Relaxed structures: FrPbSb

In FrPbSb, one Sb atom in 12 was replaced by Sn, Te or Bi. All runs used one cell of 36 atoms, in which the atoms and the lattice relaxed.

Sn substituting for Sb in FrPbSb (C2/m), 1 in 12, relaxed in r2SCAN:
36
Lattice="2.5038 6.9888 7.9103 -2.5038 6.9888 -7.9103 -14.6197 0 -0.0599" pbc="T T T"
Pb -7.657 6.989 -7.478
Sb -13.769 6.989 -5.924
Fr -3.199 6.989 -5.301
Fr -6.599 2.363 -2.584
Fr -13.889 4.677 -2.643
Fr -6.555 6.989 -2.56
Fr -13.889 9.301 -2.643
Fr -6.599 11.615 -2.584
Sb -10.653 2.336 -2.071
Sb -3.295 4.632 -2.052
Sb -10.631 6.989 -2.065
Sb -3.295 9.345 -2.052
Sb -10.653 11.641 -2.071
Pb -2.161 2.285 -0.505
Pb -9.47 4.653 -0.51
Pb -9.47 9.324 -0.51
Pb -2.161 11.693 -0.505
Pb -2.27 6.989 -0.45
Pb -12.459 2.321 0.435
Pb -12.464 6.989 0.425
Pb -12.459 11.657 0.435
Pb -5.088 4.668 0.461
Pb -5.088 9.309 0.461
Sb -3.977 2.308 1.991
Sb -11.298 4.663 1.984
Sb -11.298 9.315 1.984
Sb -3.977 11.67 1.991
Sn -4.029 6.989 2.061
Fr -8.02 2.342 2.546
Fr -0.731 4.637 2.54
Fr -0.731 9.34 2.54
Fr -8.02 11.636 2.546
Fr -8.075 6.989 2.569
Fr -11.405 6.989 5.267
Sb -0.856 6.989 5.814
Pb -6.965 6.989 7.38

Sn substituting for Sb in FrPbSb (C2/m), 1 in 12, relaxed in PBEsol:
36
Lattice="2.2002 6.94 7.7586 -2.2002 6.94 -7.7586 -13.9355 0 0.2858" pbc="T T T"
Pb -7.191 6.94 -7.275
Sb -13.002 6.94 -5.528
Fr -2.941 6.94 -5.112
Fr -9.913 4.616 -4.987
Fr -6.23 2.344 -2.459
Fr -6.203 6.94 -2.459
Fr -6.23 11.536 -2.459
Fr -13.19 4.645 -2.348
Fr -13.19 9.235 -2.348
Sb -3.097 4.612 -1.949
Sb -3.097 9.268 -1.949
Sb -10.097 2.323 -1.792
Sb -10.081 6.94 -1.791
Sb -10.097 11.558 -1.792
Pb -1.99 2.283 -0.382
Pb -1.99 11.597 -0.382
Pb -2.056 6.94 -0.337
Pb -8.94 4.624 -0.216
Pb -8.94 9.256 -0.216
Pb -4.943 4.652 0.508
Pb -4.943 9.228 0.508
Pb -11.958 6.94 0.649
Pb -11.953 2.313 0.662
Pb -11.953 11.567 0.662
Sb -3.861 2.308 2.058
Sn -3.865 6.94 2.133
Sb -3.861 11.572 2.058
Sb -10.813 4.634 2.231
Sb -10.813 9.246 2.231
Fr -0.745 4.609 2.6
Fr -0.745 9.271 2.6
Fr -7.713 2.324 2.771
Fr -7.724 6.94 2.79
Fr -10.985 6.94 5.412
Sb -0.939 6.94 5.767
Pb -6.749 6.94 7.527

Te substituting for Sb in FrPbSb (C2/m), 1 in 12, relaxed in r2SCAN:
36
Lattice="2.4816 7.0936 7.9126 -2.4816 7.0936 -7.9126 -14.5105 0 -0.0495" pbc="T T T"
Pb -7.606 7.094 -7.476
Sb -13.698 7.094 -5.934
Fr -3.192 7.094 -5.296
Fr -13.743 4.708 -2.65
Fr -13.743 9.479 -2.65
Fr -6.57 2.369 -2.636
Fr -6.559 7.094 -2.617
Fr -6.57 11.818 -2.636
Sb -10.563 2.351 -2.074
Sb -10.563 11.836 -2.074
Sb -3.326 4.743 -1.97
Sb -10.54 7.094 -2.04
Sb -3.326 9.444 -1.97
Pb -2.123 2.334 -0.492
Pb -9.393 4.703 -0.529
Pb -2.146 7.094 -0.502
Pb -9.393 9.484 -0.529
Pb -2.123 11.853 -0.492
Pb -12.373 2.35 0.424
Pb -12.377 7.094 0.426
Pb -12.373 11.837 0.424
Pb -5.098 4.657 0.504
Pb -5.098 9.53 0.504
Sb -3.937 2.335 2.003
Sb -11.211 4.724 1.953
Sb -11.211 9.463 1.953
Sb -3.937 11.852 2.003
Te -3.939 7.094 2.1
Fr -8.007 7.094 2.52
Fr -8.009 2.345 2.58
Fr -0.692 4.713 2.606
Fr -0.692 9.475 2.606
Fr -8.009 11.842 2.58
Fr -11.288 7.094 5.235
Sb -0.838 7.094 5.865
Pb -6.924 7.094 7.392

Te substituting for Sb in FrPbSb (C2/m), 1 in 12, relaxed in PBEsol:
36
Lattice="2.1931 7.0434 7.7584 -2.1931 7.0434 -7.7584 -13.8789 0 0.2824" pbc="T T T"
Pb -7.161 7.043 -7.27
Sb -12.975 7.043 -5.542
Fr -2.943 7.043 -5.112
Fr -9.911 4.709 -4.972
Fr -9.911 9.378 -4.972
Fr -6.208 7.043 -2.5
Fr -13.092 4.681 -2.367
Fr -13.092 9.406 -2.367
Sb -3.113 4.718 -1.885
Sb -3.113 9.369 -1.885
Sb -10.053 2.333 -1.816
Sb -10.026 7.043 -1.779
Sb -10.053 11.753 -1.816
Pb -1.968 2.327 -0.373
Pb -1.967 7.043 -0.366
Pb -1.968 11.759 -0.373
Pb -8.919 4.668 -0.249
Pb -8.919 9.419 -0.249
Pb -4.946 4.646 0.548
Pb -4.946 9.44 0.548
Pb -11.898 2.337 0.643
Pb -11.908 7.043 0.639
Pb -11.898 11.75 0.643
Sb -3.831 2.325 2.075
Sb -3.831 11.762 2.075
Sb -10.776 4.696 2.189
Te -3.829 7.043 2.169
Sb -10.776 9.39 2.189
Fr -0.731 4.683 2.647
Fr -0.731 9.403 2.647
Fr -7.713 7.043 2.745
Fr -4.016 4.691 5.256
Fr -4.016 9.396 5.256
Fr -10.922 7.043 5.381
Sb -0.921 7.043 5.809
Pb -6.74 7.043 7.517

Bi substituting for Sb in FrPbSb (C2/m), 1 in 12, relaxed in r2SCAN:
36
Lattice="2.4145 6.9789 7.9993 -2.4145 6.9789 -7.9993 -14.5213 0 0.077" pbc="T T T"
Pb -7.543 6.979 -7.529
Sb -13.662 6.979 -5.902
Fr -3.157 6.979 -5.329
Fr -6.521 2.356 -2.607
Fr -13.771 4.653 -2.597
Fr -6.508 6.979 -2.625
Fr -13.771 9.305 -2.597
Fr -6.521 11.602 -2.607
Sb -10.536 2.324 -1.981
Sb -3.261 4.656 -2.025
Sb -10.527 6.979 -1.982
Sb -3.261 9.302 -2.025
Sb -10.536 11.634 -1.981
Pb -2.144 2.316 -0.445
Pb -9.399 4.649 -0.396
Pb -2.122 6.979 -0.448
Pb -9.399 9.309 -0.396
Pb -2.144 11.642 -0.445
Pb -12.385 2.323 0.51
Pb -5.127 4.626 0.458
Pb -12.382 6.979 0.509
Pb -5.127 9.331 0.458
Pb -12.385 11.635 0.51
Sb -3.989 2.321 2.055
Sb -11.251 4.65 2.094
Bi -3.989 6.979 2.127
Sb -11.251 9.308 2.094
Sb -3.989 11.637 2.055
Fr -8.003 2.327 2.712
Fr -0.726 4.629 2.667
Fr -8.036 6.979 2.711
Fr -0.726 9.329 2.667
Fr -8.003 11.631 2.712
Fr -11.373 6.979 5.404
Sb -0.875 6.979 5.958
Pb -6.983 6.979 7.602

Bi substituting for Sb in FrPbSb (C2/m), 1 in 12, relaxed in PBEsol:
36
Lattice="2.2181 6.9402 7.7999 -2.2181 6.9402 -7.7999 -13.9549 0 0.2607" pbc="T T T"
Pb -7.199 6.94 -7.296
Sb -13.043 6.94 -5.581
Fr -2.966 6.94 -5.154
Fr -9.944 4.627 -5.022
Fr -9.944 9.253 -5.022
Fr -6.233 2.334 -2.496
Fr -6.223 6.94 -2.509
Fr -6.233 11.546 -2.496
Fr -13.202 4.627 -2.387
Fr -13.202 9.254 -2.387
Sb -3.122 4.626 -1.963
Sb -3.122 9.254 -1.963
Sb -10.108 2.312 -1.827
Sb -10.102 6.94 -1.827
Sb -10.108 11.568 -1.827
Pb -2.002 2.307 -0.383
Pb -1.979 6.94 -0.393
Pb -2.002 11.573 -0.383
Pb -8.975 4.625 -0.245
Pb -8.975 9.256 -0.245
Pb -4.99 4.599 0.491
Pb -4.99 9.282 0.491
Pb -11.959 2.31 0.635
Pb -11.956 6.94 0.634
Pb -11.959 11.57 0.635
Sb -3.848 2.308 2.088
Bi -3.849 6.94 2.143
Sb -3.848 11.572 2.088
Sb -10.827 4.625 2.217
Sb -10.827 9.256 2.217
Fr -0.731 4.608 2.642
Fr -0.731 9.272 2.642
Fr -7.752 6.94 2.779
Fr -10.993 6.94 5.415
Sb -0.923 6.94 5.826
Pb -6.756 6.94 7.555
